Relaxed surfaces of AgCs2 (P-3m1)

Miller indices refer to the conventional cell with roughly a = 5.4 Å, c = 8.9 Å. A slab's termination, or an adsorbate's site, needn't be the most stable one. Unless it was free, the lattice is the bulk crystal's, which may come from another functional.

A (0001) slab (2 Ag and 4 Cs atoms), relaxed in r2SCAN+rVV10:
6
Lattice="5.2094 0 0 -2.6047 4.5115 0 0 0 29.6995" pbc="T T F"
Cs 2.605 1.504 8.322
Ag 0 0 10.37
Cs 0 3.008 12.501
Cs 2.605 1.504 17.199
Ag 0 0 19.329
Cs 0 3.008 21.377

A (01-13) slab (5 Ag and 10 Cs atoms, net moment 1 μB), relaxed in r2SCAN+rVV10:
15
Lattice="5.2094 0 0 -2.6047 16.2896 0 0 0 28.2834" pbc="T T F"
Cs 2.605 2.066 8.216
Ag 2.605 16.016 9.167
Cs 0 13.535 9.948
Cs 0 6.211 10.698
Ag 2.605 3.709 11.472
Cs 0 1.24 12.521
Cs 2.605 9.977 13.36
Ag 0 7.497 14.142
Cs 2.605 5.016 14.924
Cs 0 13.754 15.763
Ag 2.605 11.285 16.811
Cs 0 8.783 17.585
Cs 0 1.459 18.335
Ag 0 15.267 19.116
Cs 2.605 12.927 20.067

A (01-12) slab (4 Ag and 8 Cs atoms, net moment 0.5 μB), relaxed in r2SCAN+rVV10:
12
Lattice="5.2094 0 0 0 12.7901 0 0 0 26.8422" pbc="T T F"
Cs 2.605 2.472 8.191
Ag 0 12.748 8.619
Cs 2.605 10.117 8.872
Cs 0 5.743 11.444
Ag 2.605 3.112 11.776
Cs 0 0.53 12.258
Cs 2.605 9.018 14.584
Ag 0 6.436 15.066
Cs 2.605 3.805 15.398
Cs 0 12.221 17.971
Ag 2.605 9.59 18.223
Cs 0 7.076 18.651

A (10-12) slab (4 Ag and 8 Cs atoms, net moment 0.4 μB), relaxed in r2SCAN+rVV10:
12
Lattice="5.2094 0 0 0 12.7901 0 0 0 31.1055" pbc="T T F"
Cs 0 6.374 10.085
Ag 2.605 3.852 10.994
Cs 2.605 0.086 11.263
Cs 0 3.725 13.635
Ag 0 0.117 13.889
Cs 0 9.319 14.531
Cs 2.605 0.408 16.575
Ag 2.605 9.609 17.216
Cs 2.605 6.002 17.47
Cs 0 9.64 19.843
Ag 0 5.874 20.111
Cs 2.605 3.353 21.02
